Relaxed structures: Im-3m Li(111) on Pm-3m Pd3Sn(111)

4 cells of Li(111) on 3 of Pd3Sn(111), with [1-10] along [1-21]; the film is strained by −0.4% and −0.4% in the plane and +0.3% along its normal. The learned potential PET-MAD placed the film on the substrate, for up to three pairs of terminations. DFT then relaxed up to 6 Å on each side of the interface, with the rest of the substrate held and the rest of the film rigid, and the same atoms of each slab alone.

The interface (Li48Pd45Sn15), relaxed in r2SCAN+rVV10:
108
Lattice="0 9.781 0 -8.4706 -4.8905 0 0 0 34.56" pbc="T T F"
Sn -2.827 -1.629 6.567
Sn -5.65 3.262 6.567
Sn -0.003 3.262 6.567
Pd -7.058 -4.076 6.657
Pd -5.646 -1.626 6.657
Pd -7.049 0.813 6.664
Pd -4.235 0.815 6.657
Pd -1.402 0.813 6.664
Pd -8.469 3.265 6.657
Pd -2.822 3.265 6.657
Pd -4.226 5.703 6.664
Pd -1.411 5.705 6.657
Pd -7.071 -2.441 8.907
Pd -4.234 -2.439 8.911
Sn -5.644 -0.001 8.888
Pd -2.824 -0.005 8.912
Pd -4.247 2.45 8.907
Pd -7.057 2.452 8.911
Pd -1.41 2.452 8.911
Sn -8.467 4.889 8.888
Pd -5.648 4.886 8.912
Sn -2.82 4.889 8.888
Pd -0.001 4.886 8.912
Pd -1.423 7.34 8.907
Sn -5.647 -3.26 11.193
Pd -7.059 -0.815 11.193
Pd -4.235 -0.815 11.193
Pd -1.412 -0.815 11.193
Pd -5.647 1.63 11.193
Sn -2.824 1.63 11.193
Pd 0 1.63 11.193
Pd -7.059 4.075 11.193
Pd -4.235 4.075 11.193
Pd -1.412 4.075 11.193
Pd -2.824 6.521 11.193
Sn 0 6.521 11.193
Pd -7.049 -4.062 13.488
Pd -5.642 -1.636 13.494
Sn -2.822 -1.621 13.5
Pd -7.06 0.833 13.482
Pd -4.231 0.832 13.487
Pd -1.419 0.825 13.492
Sn -5.642 3.265 13.505
Pd -2.821 3.256 13.491
Sn -0.004 3.261 13.502
Pd -4.247 5.714 13.489
Pd -1.397 5.709 13.49
Pd -0.017 8.146 13.487
Sn -5.655 -0.011 15.688
Sn -8.431 4.895 15.681
Sn -2.837 4.917 15.674
Pd -8.432 0.01 15.842
Pd -2.833 0.025 15.849
Pd -7.07 2.472 15.836
Pd -7.053 -2.43 15.862
Pd -4.198 2.446 15.878
Pd -1.416 2.433 15.873
Pd -5.646 4.884 15.867
Pd -4.212 7.342 15.859
Pd -1.41 7.31 15.867
Li -5.644 -3.235 17.698
Li -1.508 -0.832 17.775
Li -8.453 1.652 17.824
Li -5.682 1.777 17.792
Li -1.305 4.097 17.778
Li -8.465 -3.199 17.971
Li -4.196 -0.838 17.966
Li -4.274 4.07 17.973
Li -2.826 1.633 18.083
Li -7.064 -0.847 18.293
Li -7.045 4.069 18.276
Li -2.811 6.527 18.311
Li -5.49 1.196 20.334
Li -1.454 3.658 20.344
Li -5.564 6.186 20.282
Li -1.25 8.66 20.343
Li -8.371 1.23 20.711
Li -8.348 -3.598 20.893
Li -4.122 -1.215 20.913
Li -4.215 3.739 20.906
Li -2.701 6.151 21.849
Li -6.979 -1.156 21.867
Li -2.726 1.258 21.899
Li -6.988 3.68 21.86
Li -5.55 1.26 23.13
Li -1.314 3.705 23.13
Li -5.55 6.15 23.13
Li -1.314 8.596 23.13
Li -8.367 -3.631 24.005
Li -4.132 -1.186 24.005
Li -8.367 1.259 24.005
Li -4.132 3.704 24.005
Li -6.954 -1.185 25.138
Li -2.719 1.26 25.138
Li -6.954 3.705 25.138
Li -2.719 6.151 25.138
Li -5.545 1.257 26.163
Li -1.31 3.702 26.163
Li -5.545 6.147 26.163
Li -1.31 8.593 26.163
Li -8.365 -3.628 26.825
Li -4.13 -1.183 26.825
Li -8.365 1.263 26.825
Li -4.13 3.708 26.825
Li -6.952 -1.184 28.179
Li -2.717 1.261 28.179
Li -6.952 3.706 28.179
Li -2.717 6.151 28.179

The strained slab of Im-3m Li(111) alone (Li48), relaxed in r2SCAN+rVV10:
48
Lattice="0 9.781 0 -8.4706 -4.8905 0 0 0 25.6" pbc="T T F"
Li -5.587 1.315 7.177
Li -1.34 3.765 7.178
Li -5.581 6.201 7.178
Li -1.347 8.642 7.179
Li -8.404 -3.577 8.428
Li -4.171 -1.13 8.431
Li -8.402 1.317 8.439
Li -4.163 3.757 8.429
Li -6.993 -1.134 9.126
Li -2.755 1.31 9.126
Li -6.987 3.76 9.126
Li -2.757 6.204 9.127
Li -5.579 1.307 10.239
Li -1.345 3.752 10.238
Li -5.579 6.2 10.238
Li -1.341 8.643 10.238
Li -8.399 -3.582 11.315
Li -4.159 -1.138 11.315
Li -8.4 1.306 11.319
Li -4.165 3.754 11.315
Li -6.982 -1.141 12.225
Li -2.75 1.306 12.226
Li -6.986 3.749 12.227
Li -2.749 6.194 12.227
Li -5.571 1.302 13.321
Li -1.335 3.747 13.321
Li -5.571 6.193 13.321
Li -1.335 8.638 13.321
Li -8.388 -3.589 14.195
Li -4.153 -1.144 14.195
Li -8.388 1.301 14.195
Li -4.153 3.747 14.195
Li -6.975 -1.143 15.329
Li -2.74 1.302 15.329
Li -6.975 3.748 15.329
Li -2.74 6.193 15.329
Li -5.566 1.299 16.354
Li -1.331 3.744 16.354
Li -5.566 6.19 16.354
Li -1.331 8.635 16.354
Li -8.386 -3.586 17.016
Li -4.151 -1.14 17.016
Li -8.386 1.305 17.016
Li -4.151 3.75 17.016
Li -6.973 -1.142 18.37
Li -2.738 1.303 18.37
Li -6.973 3.748 18.37
Li -2.738 6.194 18.37
